Relaxed structures: Tl2ZnF4

In Tl2ZnF4, every Tl atom was replaced by Na, Rb or Ag. Each began in the structure of Tl2ZnF4, and the atoms and the lattice relaxed within its symmetry.

Tl2ZnF4 (I4/mmm), relaxed in SG4 (VASP):
{"group": "I4/mmm", "cell": {"a": 4.122, "c": 13.846}, "sites": [["F", "4c", 0, 0.5, 0], ["F", "4e", 0, 0, 0.1451], ["Tl", "4e", 0, 0, 0.3523], ["Zn", "2a", 0, 0, 0]]}

Tl2ZnF4 (I4/mmm), relaxed in LDA (VASP):
{"group": "I4/mmm", "cell": {"a": 4.022, "c": 13.484}, "sites": [["F", "4c", 0, 0.5, 0], ["F", "4e", 0, 0, 0.1474], ["Tl", "4e", 0, 0, 0.3502], ["Zn", "2a", 0, 0, 0]]}

Tl2ZnF4 (I4/mmm), relaxed in BLYP (SIESTA):
{"group": "I4/mmm", "cell": {"a": 4.257, "c": 14.364}, "sites": [["F", "4c", 0, 0.5, 0], ["F", "4e", 0, 0, 0.1426], ["Tl", "4e", 0, 0, 0.3541], ["Zn", "2a", 0, 0, 0]]}

Na2ZnF4 (I4/mmm), unstable to distortion according to a learned potential, relaxed in HSE06 (VASP):
{"group": "I4/mmm", "cell": {"a": 4.01, "c": 11.751}, "sites": [["F", "4c", 0, 0.5, 0], ["F", "4e", 0, 0, 0.1703], ["Na", "4e", 0, 0, 0.3553], ["Zn", "2a", 0, 0, 0]]}

Na2ZnF4 (I4/mmm), unstable to distortion according to a learned potential, relaxed in PBEsol (Quantum ESPRESSO):
{"group": "I4/mmm", "cell": {"a": 3.992, "c": 11.718}, "sites": [["F", "4c", 0, 0.5, 0], ["F", "4e", 0, 0, 0.1697], ["Na", "4e", 0, 0, 0.3562], ["Zn", "2a", 0, 0, 0]]}

Na2ZnF4 (I4/mmm), unstable to distortion according to a learned potential, relaxed in r2SCAN (VASP):
{"group": "I4/mmm", "cell": {"a": 3.967, "c": 11.662}, "sites": [["F", "4c", 0, 0.5, 0], ["F", "4e", 0, 0, 0.1709], ["Na", "4e", 0, 0, 0.356], ["Zn", "2a", 0, 0, 0]]}

Na2ZnF4 (I4/mmm), unstable to distortion according to a learned potential, relaxed in SG4 (VASP):
{"group": "I4/mmm", "cell": {"a": 4.017, "c": 11.752}, "sites": [["F", "4c", 0, 0.5, 0], ["F", "4e", 0, 0, 0.1698], ["Na", "4e", 0, 0, 0.356], ["Zn", "2a", 0, 0, 0]]}

Na2ZnF4 (I4/mmm), unstable to distortion according to a learned potential, relaxed in BLYP (SIESTA):
{"group": "I4/mmm", "cell": {"a": 4.098, "c": 11.909}, "sites": [["F", "4c", 0, 0.5, 0], ["F", "4e", 0, 0, 0.1707], ["Na", "4e", 0, 0, 0.3564], ["Zn", "2a", 0, 0, 0]]}

Rb2ZnF4 (I4/mmm), relaxed in HSE06 (VASP):
{"group": "I4/mmm", "cell": {"a": 4.177, "c": 13.794}, "sites": [["F", "4c", 0, 0.5, 0], ["F", "4e", 0, 0, 0.1468], ["Rb", "4e", 0, 0, 0.354], ["Zn", "2a", 0, 0, 0]]}

Rb2ZnF4 (I4/mmm), relaxed in SG4 (VASP):
{"group": "I4/mmm", "cell": {"a": 4.169, "c": 13.686}, "sites": [["F", "4c", 0, 0.5, 0], ["F", "4e", 0, 0, 0.1472], ["Rb", "4e", 0, 0, 0.3553], ["Zn", "2a", 0, 0, 0]]}

Rb2ZnF4 (I4/mmm), relaxed in BLYP (SIESTA):
{"group": "I4/mmm", "cell": {"a": 4.28, "c": 13.982}, "sites": [["F", "4c", 0, 0.5, 0], ["F", "4e", 0, 0, 0.1474], ["Rb", "4e", 0, 0, 0.3546], ["Zn", "2a", 0, 0, 0]]}

Ag2ZnF4 (I4/mmm), unstable to distortion according to a learned potential, relaxed in HSE06 (VASP):
{"group": "I4/mmm", "cell": {"a": 4.047, "c": 12.241}, "sites": [["Ag", "4e", 0, 0, 0.3522], ["F", "4c", 0, 0.5, 0], ["F", "4e", 0, 0, 0.1651], ["Zn", "2a", 0, 0, 0]]}

Ag2ZnF4 (I4/mmm), unstable to distortion according to a learned potential, relaxed in PBEsol (Quantum ESPRESSO):
{"group": "I4/mmm", "cell": {"a": 4.007, "c": 11.921}, "sites": [["Ag", "4e", 0, 0, 0.3554], ["F", "4c", 0, 0.5, 0], ["F", "4e", 0, 0, 0.1676], ["Zn", "2a", 0, 0, 0]]}

Ag2ZnF4 (I4/mmm), unstable to distortion according to a learned potential, relaxed in r2SCAN (VASP):
{"group": "I4/mmm", "cell": {"a": 3.982, "c": 12.13}, "sites": [["Ag", "4e", 0, 0, 0.353], ["F", "4c", 0, 0.5, 0], ["F", "4e", 0, 0, 0.166], ["Zn", "2a", 0, 0, 0]]}

Ag2ZnF4 (I4/mmm), unstable to distortion according to a learned potential, relaxed in SG4 (VASP):
{"group": "I4/mmm", "cell": {"a": 4.036, "c": 11.924}, "sites": [["Ag", "4e", 0, 0, 0.3563], ["F", "4c", 0, 0.5, 0], ["F", "4e", 0, 0, 0.1678], ["Zn", "2a", 0, 0, 0]]}

Ag2ZnF4 (I4/mmm), unstable to distortion according to a learned potential, relaxed in LDA (VASP):
{"group": "I4/mmm", "cell": {"a": 3.94, "c": 11.659}, "sites": [["Ag", "4e", 0, 0, 0.3568], ["F", "4c", 0, 0.5, 0], ["F", "4e", 0, 0, 0.1693], ["Zn", "2a", 0, 0, 0]]}

Ag2ZnF4 (I4/mmm), unstable to distortion according to a learned potential, relaxed in BLYP (SIESTA):
{"group": "I4/mmm", "cell": {"a": 4.104, "c": 12.582}, "sites": [["Ag", "4e", 0, 0, 0.3514], ["F", "4c", 0, 0.5, 0], ["F", "4e", 0, 0, 0.1642], ["Zn", "2a", 0, 0, 0]]}
